Relaxed structures from a DFT study of interstitial H in amorphous Ga-Zn oxide (Ga:Zn = 5:1)

They can include metastable forms and reference structures, such as a clean host or a free molecule. Learned potentials proposed many of the starting structures, and made any amorphous part.

A periodic cell (Ga60HO102Zn12, charge -1), relaxed in r2SCAN:
175
Lattice="12.8936 0 0 0 12.8936 0 0 0 12.8936" pbc="T T T"
O 2.04 2.845 0.028
O 11.921 2.544 0.116
O 9.351 1.078 0.155
Ga 7.508 1.233 0.156
O 0.582 5.013 0.24
O 3.843 11.699 0.19
O 3.726 5.42 0.334
O 0.236 7.581 0.448
Zn 7.233 7.558 0.375
O 1.17 0.059 0.493
Ga 12.305 9.378 0.626
Ga 5.47 4.813 0.761
O 3.558 8.827 0.81
Zn 10.136 12.284 0.814
O 11.621 11.108 0.982
Ga 2.358 4.382 1.076
O 10.698 8.395 1.206
O 7.909 9.354 1.164
O 8.638 3.974 1.272
O 11.096 5.844 1.308
O 5.917 6.65 1.386
Ga 5.04 12.377 1.39
Zn 2.422 1.494 1.452
O 0.901 10.132 1.584
Ga 12.89 6.281 1.788
Ga 0.259 11.927 1.792
O 7.154 1.572 1.941
Ga 12.156 2.194 1.89
O 3.555 3.29 2.031
Ga 7.043 3.467 2.128
Ga 2.491 9.428 2.139
O 11.587 0.453 2.218
Ga 9.999 4.687 2.235
O 3.942 0.566 2.39
O 8.996 11.986 2.429
O 1.479 5.339 2.491
O 6.241 11.667 2.584
O 0.922 2.204 2.709
Ga 8.427 10.24 2.725
O 11.228 3.46 2.869
Ga 10.468 7.58 2.93
H 3.705 3.341 2.982
Ga 7.664 0.235 3.175
Ga 5.743 6.836 3.161
O 2.036 8.038 3.246
O 3.48 10.523 3.215
O 9.484 6.02 3.444
O 12.258 7.273 3.409
O 1.048 12.364 3.541
Ga 2.522 6.317 3.6
O 9.552 9.021 3.639
Zn 5.309 10.248 3.556
O 4.246 5.848 3.794
O 5.966 8.514 3.84
Ga 10.773 0.209 3.852
O 7.377 3.626 3.941
Ga 4.555 0.585 4.095
O 9.193 1.132 4.123
Ga 0.85 1.148 4.233
O 6.402 0.688 4.498
O 7.882 10.68 4.513
Ga 0.626 8.071 4.597
Zn 2.289 11.077 4.624
O 4.465 2.376 4.662
Zn 11.892 3.377 4.653
O 6.569 6.179 4.676
O 0.617 9.934 4.728
O 11.99 1.368 4.915
Zn 8.316 5.269 4.872
Ga 6.337 2.597 5.084
O 10.902 11.758 5.053
O 1.602 6.514 5.16
O 3.72 12.396 5.329
Ga 9.168 9.43 5.465
Ga 9.311 2.206 5.619
Ga 4.869 5.468 5.575
Ga 6.435 8.007 5.622
O 1.792 1.888 5.708
O 10.19 3.816 5.675
Ga 12.087 10.518 5.683
O 12.756 4.323 6.082
O 10.906 9.135 6.095
Ga 7.186 11.324 6.104
Ga 3.526 2.778 6.211
O 3.131 4.566 6.159
O 8.202 7.959 6.151
O 5.947 9.891 6.154
O 7.653 2.431 6.373
O 5.607 3.95 6.354
Ga 1.43 5.26 6.448
O 3.007 9.809 6.531
O 5.055 7.04 6.561
O 0.373 8.109 6.616
Zn 11.258 0.064 6.793
O 8.147 5.27 6.865
O 8.751 10.678 6.901
Ga 11.172 4.717 7.002
O 9.72 1.125 7.083
O 10.652 6.487 7.093
Ga 3.765 12.737 7.14
O 6.831 12.739 7.229
O 12.381 11.396 7.296
Ga 1.186 1.477 7.412
Ga 11.62 8.032 7.418
Ga 4.609 9.847 7.421
Ga 1.87 8.74 7.458
O 4.039 1.622 7.558
Ga 6.904 4.222 7.714
Ga 8.851 6.75 7.705
O 1.983 12.701 7.707
Ga 8.046 1.222 7.87
O 12.386 1.197 8.04
O 1.013 5.439 8.209
O 2.8 7.349 8.155
O 4.663 11.534 8.184
Ga 4.66 6.9 8.432
Ga 0.821 11.546 8.544
O 1.808 2.763 8.569
Ga 8.659 10.026 8.58
O 5.252 8.648 8.709
O 7.311 2.753 8.817
O 11.471 4.255 8.785
O 6.022 5.497 8.822
O 8.827 8.25 8.815
O 1.417 9.857 8.921
Ga 6.347 12.129 8.986
O 11.869 8.419 9.137
Ga 0.436 3.903 9.203
O 7.095 10.502 9.409
O 8.124 0.183 9.475
O 9.006 5.815 9.476
Ga 2.06 6.26 9.539
Zn 3.382 1.929 9.569
O 10.061 10.793 9.61
Ga 12.301 0.978 9.869
O 5.572 0.56 10.015
O 3.829 5.985 9.961
Ga 10.477 5.021 10.188
O 0.463 12.383 10.21
Ga 6.379 2.196 10.309
O 4.768 3.121 10.284
Ga 5.199 4.887 10.426
Ga 5.822 9.316 10.381
Ga 11 9.354 10.383
O 12.798 2.601 10.537
Ga 9.406 12.306 10.518
Zn 8.488 7.323 10.596
O 10.689 0.764 10.716
O 1.05 4.909 10.679
Ga 1.068 9.284 10.66
O 1.411 7.49 10.797
O 3.068 0.495 10.965
O 5.02 10.869 10.986
O 9.822 3.754 11.344
O 11.38 6.253 11.35
O 4.45 8.419 11.353
O 7.206 8.647 11.498
O 2.119 10.504 11.547
Ga 4.701 12.617 11.489
O 9.823 8.629 11.598
O 12.392 9.628 11.572
Ga 1.737 12.338 11.743
O 7.3 2.565 11.827
Ga 0.308 6.365 11.828
O 6.217 5.176 11.924
Ga 10.389 2.163 12.003
Ga 0.514 3.383 12.112
O 8.934 11.507 12.116
Zn 8.146 4.45 12.243
Ga 3.794 9.985 12.229
Ga 8.506 9.77 12.349
O 8.666 6.431 12.527
Zn 3.971 7.2 12.697
O 6 0.189 12.808
Ga 10.404 7.029 12.812

A periodic cell (Ga60HO102Zn12, charge -1), relaxed in HSE06:
175
Lattice="12.8936 0 0 0 12.8936 0 0 0 12.8936" pbc="T T T"
O 2.038 2.858 0.023
O 9.345 1.078 0.132
Ga 7.508 1.246 0.147
O 11.921 2.541 0.117
O 0.58 5.018 0.234
O 3.864 11.698 0.184
O 3.731 5.424 0.34
O 0.23 7.585 0.438
Zn 7.246 7.568 0.39
O 1.18 0.049 0.485
Ga 12.297 9.386 0.62
Ga 5.473 4.823 0.757
O 3.539 8.838 0.812
Zn 10.124 12.29 0.824
O 11.623 11.121 0.969
Ga 2.36 4.388 1.07
O 10.707 8.395 1.203
O 7.926 9.361 1.172
O 8.64 3.99 1.278
O 11.099 5.858 1.315
Zn 2.418 1.501 1.444
O 5.916 6.662 1.394
Ga 5.045 12.396 1.382
O 0.884 10.131 1.587
Ga -0.001 6.296 1.781
Ga 0.255 11.931 1.778
O 7.17 1.581 1.931
Ga 12.146 2.198 1.891
O 3.547 3.296 2.03
Ga 7.05 3.473 2.129
Ga 2.469 9.424 2.137
O 11.577 0.46 2.222
Ga 10.003 4.698 2.234
O 3.946 0.574 2.384
O 8.977 11.984 2.43
O 1.484 5.358 2.474
O 6.227 11.679 2.583
O 0.915 2.206 2.697
Ga 8.441 10.239 2.737
O 11.228 3.471 2.862
Ga 10.48 7.58 2.926
H 3.7 3.344 2.977
Ga 7.669 0.249 3.171
Ga 5.721 6.843 3.166
O 3.462 10.517 3.202
O 2.033 8.041 3.255
O 9.495 6.025 3.445
O 12.265 7.283 3.404
Zn 5.294 10.24 3.506
O 1.033 12.377 3.526
Ga 2.51 6.32 3.606
O 9.564 9.017 3.636
O 4.232 5.861 3.806
Ga 10.793 0.236 3.87
O 7.371 3.635 3.939
O 5.931 8.513 3.856
Ga 4.562 0.593 4.086
O 9.201 1.133 4.13
Ga 0.847 1.159 4.22
O 6.402 0.711 4.475
O 7.883 10.652 4.521
Ga 0.627 8.078 4.602
Zn 2.276 11.102 4.592
O 4.465 2.377 4.662
Zn 11.882 3.393 4.653
O 6.553 6.185 4.671
O 0.618 9.938 4.746
O 12 1.394 4.897
Zn 8.301 5.29 4.87
Ga 6.337 2.604 5.079
O 10.929 11.784 5.065
O 1.59 6.511 5.16
O 3.718 12.406 5.313
Ga 9.17 9.395 5.463
Ga 9.307 2.205 5.626
Ga 4.864 5.467 5.577
Ga 6.426 8.005 5.629
O 1.783 1.881 5.706
O 10.197 3.804 5.695
Ga 12.085 10.518 5.692
O 12.753 4.342 6.078
O 8.201 7.934 6.136
O 10.916 9.124 6.079
Ga 7.206 11.283 6.121
Ga 3.512 2.767 6.197
O 3.128 4.555 6.15
O 5.97 9.863 6.198
O 5.609 3.953 6.347
O 7.647 2.419 6.367
Ga 1.434 5.257 6.447
O 5.061 7.026 6.574
O 0.382 8.111 6.622
O 3.021 9.802 6.567
Zn 11.234 0.036 6.827
O 8.143 5.265 6.87
O 8.769 10.641 6.905
Ga 11.177 4.717 7.006
O 9.716 1.128 7.087
O 10.652 6.483 7.1
Ga 3.751 12.726 7.124
O 6.858 12.715 7.22
O 12.366 11.373 7.317
Ga 1.186 1.462 7.41
Ga 11.625 8.028 7.407
Ga 4.619 9.843 7.445
O 4.01 1.611 7.544
Ga 1.875 8.737 7.473
Ga 6.896 4.221 7.711
Ga 8.854 6.736 7.714
O 1.971 12.681 7.688
Ga 8.044 1.216 7.866
O 12.391 1.171 8.045
O 1.04 5.419 8.211
O 2.801 7.345 8.167
O 4.673 11.545 8.167
Ga 4.66 6.898 8.441
Ga 0.814 11.541 8.546
O 1.79 2.739 8.579
Ga 8.654 10.012 8.589
O 5.242 8.642 8.735
O 7.304 2.746 8.804
O 11.483 4.262 8.787
O 6.012 5.485 8.824
O 8.777 8.235 8.812
O 1.396 9.851 8.93
Ga 6.351 12.13 8.976
O 11.831 8.412 9.127
Ga 0.441 3.901 9.209
O 7.09 10.504 9.399
O 8.131 0.181 9.471
O 9.021 5.814 9.48
Ga 2.064 6.255 9.544
Zn 3.383 1.931 9.568
O 10.048 10.784 9.617
Ga 12.31 0.98 9.872
O 5.587 0.556 10.015
O 3.831 5.983 9.966
Ga 10.483 5.014 10.19
O 0.479 12.391 10.208
Ga 6.381 2.195 10.299
O 4.774 3.119 10.275
Ga 5.197 4.883 10.427
Ga 5.829 9.319 10.393
Ga 11.003 9.358 10.383
O 12.792 2.604 10.543
Ga 9.406 12.306 10.518
Zn 8.497 7.326 10.602
O 10.698 0.757 10.713
O 1.047 4.91 10.678
Ga 1.076 9.283 10.67
O 1.398 7.487 10.79
O 3.081 0.491 10.967
O 5.017 10.87 10.978
O 9.829 3.747 11.34
O 11.378 6.245 11.356
O 4.473 8.427 11.383
O 7.216 8.663 11.507
O 2.126 10.503 11.547
Ga 4.713 12.613 11.485
O 9.831 8.633 11.6
O 12.396 9.63 11.566
Ga 1.75 12.337 11.737
O 7.296 2.568 11.815
Ga 0.303 6.364 11.825
O 6.213 5.171 11.922
Ga 10.398 2.158 11.993
Ga 0.509 3.388 12.117
O 8.943 11.502 12.111
Zn 8.152 4.45 12.245
Ga 3.799 9.989 12.232
Ga 8.516 9.771 12.354
O 8.672 6.44 12.529
Zn 3.98 7.212 12.726
O 6.004 0.202 12.804
Ga 10.409 7.031 12.812

A periodic cell (Ga60O102Zn12), relaxed in r2SCAN:
174
Lattice="12.8936 0 0 0 12.8936 0 0 0 12.8936" pbc="T T T"
Ga 7.417 1.218 0.145
O 3.614 11.855 0.054
O 9.278 1.054 0.162
O 11.888 2.496 0.169
O 2.022 2.838 0.166
O 0.468 4.994 0.209
O 1.033 0.055 0.434
Zn 7.193 7.524 0.417
O 0.229 7.582 0.435
Ga 5.078 5.107 0.537
Ga 12.277 9.375 0.614
O 3.466 8.892 0.662
Zn 10.074 12.26 0.788
Ga 2.545 4.409 1.011
O 11.556 11.093 0.988
O 10.656 8.426 1.24
O 7.919 9.3 1.194
O 11.101 5.908 1.332
Ga 4.787 12.496 1.284
Zn 2.228 1.351 1.408
O 8.826 3.747 1.435
O 6.007 6.473 1.446
O 4.255 3.929 1.61
O 0.85 10.125 1.579
Ga 0.053 6.246 1.747
Ga 0.186 11.909 1.78
Ga 12.167 2.203 1.944
O 7.238 1.285 1.983
Ga 2.453 9.399 2.074
O 11.564 0.465 2.215
Ga 10.096 4.746 2.29
O 5.982 11.565 2.268
O 3.799 0.697 2.37
O 1.577 5.307 2.389
O 8.998 11.912 2.422
O 0.942 2.183 2.749
Ga 8.281 2.565 2.729
Ga 8.536 10.143 2.742
O 11.326 3.519 2.935
Ga 10.515 7.566 2.932
O 3.461 10.497 3.143
Ga 7.316 12.608 3.106
Ga 5.797 6.71 3.201
O 2.061 8.018 3.229
O 12.294 7.262 3.384
Zn 5.29 10.096 3.361
O 9.516 6.043 3.49
O 1.027 12.334 3.507
Ga 2.545 6.28 3.567
Ga 10.729 0.205 3.822
O 6.066 8.437 3.794
O 9.54 8.983 3.774
O 4.257 5.902 3.893
O 9.322 1.455 3.957
Ga 4.444 0.653 4.079
O 7.541 3.552 4.065
O 7.534 10.989 4.234
Ga 0.866 1.098 4.256
O 6.305 0.654 4.4
Ga 0.655 8.043 4.587
Zn 2.297 11.035 4.585
O 4.454 2.403 4.699
Zn 11.937 3.332 4.734
O 6.609 6.107 4.734
O 0.617 9.91 4.742
O 12.001 1.303 4.946
Zn 8.376 5.277 4.951
O 10.82 11.714 4.969
Ga 6.305 2.573 5.084
O 1.529 6.403 5.072
O 3.631 12.427 5.298
Ga 9.284 2.286 5.643
Ga 4.849 5.439 5.628
Ga 6.451 7.939 5.617
Ga 9.32 9.154 5.619
Ga 12.078 10.561 5.644
O 1.775 1.901 5.713
O 10.233 3.844 5.718
Ga 7.181 11.257 6.018
O 6.015 9.792 6.144
Ga 3.498 2.785 6.225
O 12.789 4.24 6.183
O 8.228 7.798 6.192
O 11.039 9.091 6.188
O 3.145 4.582 6.253
O 7.608 2.315 6.374
O 5.646 3.942 6.373
Ga 1.429 5.267 6.468
O 3.057 9.825 6.483
O 5.062 7.028 6.571
O 0.469 8.034 6.613
Zn 11.343 0.183 6.732
O 8.739 10.528 6.757
O 8.238 5.188 6.943
O 9.721 1.1 7
Ga 11.209 4.693 7.076
Ga 3.728 12.729 7.121
O 10.709 6.473 7.177
O 12.389 11.492 7.216
O 6.904 12.642 7.191
Ga 1.175 1.536 7.431
Ga 1.916 8.787 7.432
Ga 4.657 9.833 7.38
O 4.031 1.613 7.549
Ga 11.766 7.959 7.493
Ga 6.914 4.21 7.744
O 1.964 12.753 7.728
Ga 8.065 1.176 7.849
Ga 8.898 6.684 7.798
O 12.375 1.291 8.073
O 4.675 11.528 8.143
O 0.959 5.525 8.208
O 2.826 7.41 8.174
Ga 4.685 6.934 8.433
O 1.814 2.851 8.543
Ga 8.658 10.012 8.526
Ga 0.783 11.598 8.525
O 5.343 8.657 8.662
O 7.368 2.743 8.823
O 6.065 5.517 8.835
O 8.924 8.253 8.832
O 11.464 4.247 8.869
O 1.376 9.9 8.855
Ga 6.361 12.124 8.949
Ga 0.451 3.956 9.243
O 11.978 8.417 9.209
O 8.147 0.16 9.448
O 7.116 10.498 9.38
Zn 3.378 1.986 9.503
Ga 2.063 6.302 9.52
O 8.982 5.812 9.558
O 10.056 10.77 9.572
O 5.598 0.591 9.946
Ga 12.287 1.035 9.898
O 3.847 6.015 9.921
O 4.785 3.136 10.247
O 0.403 12.406 10.19
Ga 6.4 2.222 10.298
Ga 10.457 5.009 10.263
Ga 5.196 4.9 10.398
Ga 10.939 9.304 10.379
Ga 5.797 9.371 10.355
Ga 9.419 12.286 10.501
O 12.869 2.63 10.593
Zn 8.42 7.316 10.63
Ga 0.976 9.309 10.585
O 10.669 0.784 10.734
O 1.095 5 10.658
O 3.005 0.555 10.855
O 1.496 7.546 10.872
O 4.281 8.599 11.125
O 5.14 10.967 11.084
O 9.814 3.767 11.447
O 11.351 6.298 11.355
O 2.049 10.545 11.437
Ga 4.643 12.723 11.388
O 7.13 8.618 11.521
O 9.758 8.602 11.617
O 12.329 9.617 11.572
Ga 1.717 12.364 11.703
O 7.296 2.588 11.847
Ga 0.29 6.356 11.812
O 6.177 5.149 11.94
Ga 10.346 2.146 12.055
Ga 3.738 10.104 12.143
O 8.886 11.485 12.086
Ga 0.478 3.347 12.223
Zn 3.307 7.415 12.197
Zn 8.111 4.407 12.366
Ga 8.436 9.758 12.357
O 8.642 6.367 12.616
O 5.797 0.384 12.782
O 3.39 5.684 12.798
Ga 10.369 7.045 12.829
